Relaxed crystal structures

Ba4SnSb (I41/amd), relaxed in r2SCAN:
{"group": "I4_1/amd", "origin": 2, "cell": {"a": 8.329, "c": 16.69}, "sites": [["Ba", "16f", 0.2478, 0, 1], ["Sn", "4a", 0, 0.75, 0.125], ["Sb", "4b", 0, 0.25, 0.375]]}

Ba4SnSb (I4mm), relaxed in r2SCAN:
{"group": "I4mm", "cell": {"a": 5.306, "c": 19.019}, "sites": [["Ba", "4b", 0, 0.5, 0], ["Ba", "2a", 0, 0, 0.3152], ["Ba", "2a", 0, 0, 0.6819], ["Sn", "2a", 0, 0, 0.1298], ["Sb", "2a", 0, 0, 0.8668]]}

Sr2PtZnGa2 (Cm), no spin, relaxed in r2SCAN:
{"group": "Cm", "cell": {"a": 11.627, "b": 4.349, "c": 7.454, "beta": 131.15}, "sites": [["Sr", "2a", 0.548, 0, 0.298], ["Sr", "2a", 0.4194, 0, 0.6404], ["Pt", "2a", 0.1314, 0, 0.0615], ["Ga", "2a", 0.1874, 0, 0.7745], ["Ga", "2a", 0.7734, 0, 0.1594], ["Zn", "2a", 0.8471, 0, 0.8885]]}

Ho5Tl2Sb2 (Cmce), relaxed in r2SCAN:
{"group": "Cmce", "cell": {"a": 15.444, "b": 8.06, "c": 8.064}, "sites": [["Ho", "4a", 0, 0, 0], ["Ho", "16g", 0.1365, 0.1676, 0.3354], ["Tl", "8f", 0, 0.1333, 0.6324], ["Sb", "8d", 0.2031, 0, 0]]}

Ho5Tl2Sb2 (Cmce), relaxed in PBEsol:
{"group": "Cmce", "cell": {"a": 15.305, "b": 7.979, "c": 7.952}, "sites": [["Ho", "4a", 0, 0, 0], ["Ho", "16g", 0.1383, 0.1694, 0.3348], ["Tl", "8f", 0, 0.1329, 0.6312], ["Sb", "8d", 0.2029, 0, 0]]}

TiIr3Al2 (C2/m), relaxed in r2SCAN:
{"group": "C2/m", "cell": {"a": 7.728, "b": 4.135, "c": 5.283, "beta": 95.82}, "sites": [["Ti", "2a", 0, 0, 0], ["Ir", "2c", 0, 0, 0.5], ["Ir", "4i", 0.3327, 0, 0.166], ["Al", "4i", 0.668, 0, 0.3369]]}

Sr2AgIn3 (P3m1), relaxed in r2SCAN:
{"group": "P3m1", "cell": {"a": 4.956, "c": 8.301}, "sites": [["Sr", "1a", 0, 0, 0.25], ["Sr", "1a", 0, 0, 0.7255], ["Ag", "1b", "1/3", "2/3", 0.4769], ["In", "1b", "1/3", "2/3", 0.0117], ["In", "1c", "2/3", "1/3", 0.5061], ["In", "1c", "2/3", "1/3", 0.9473]]}
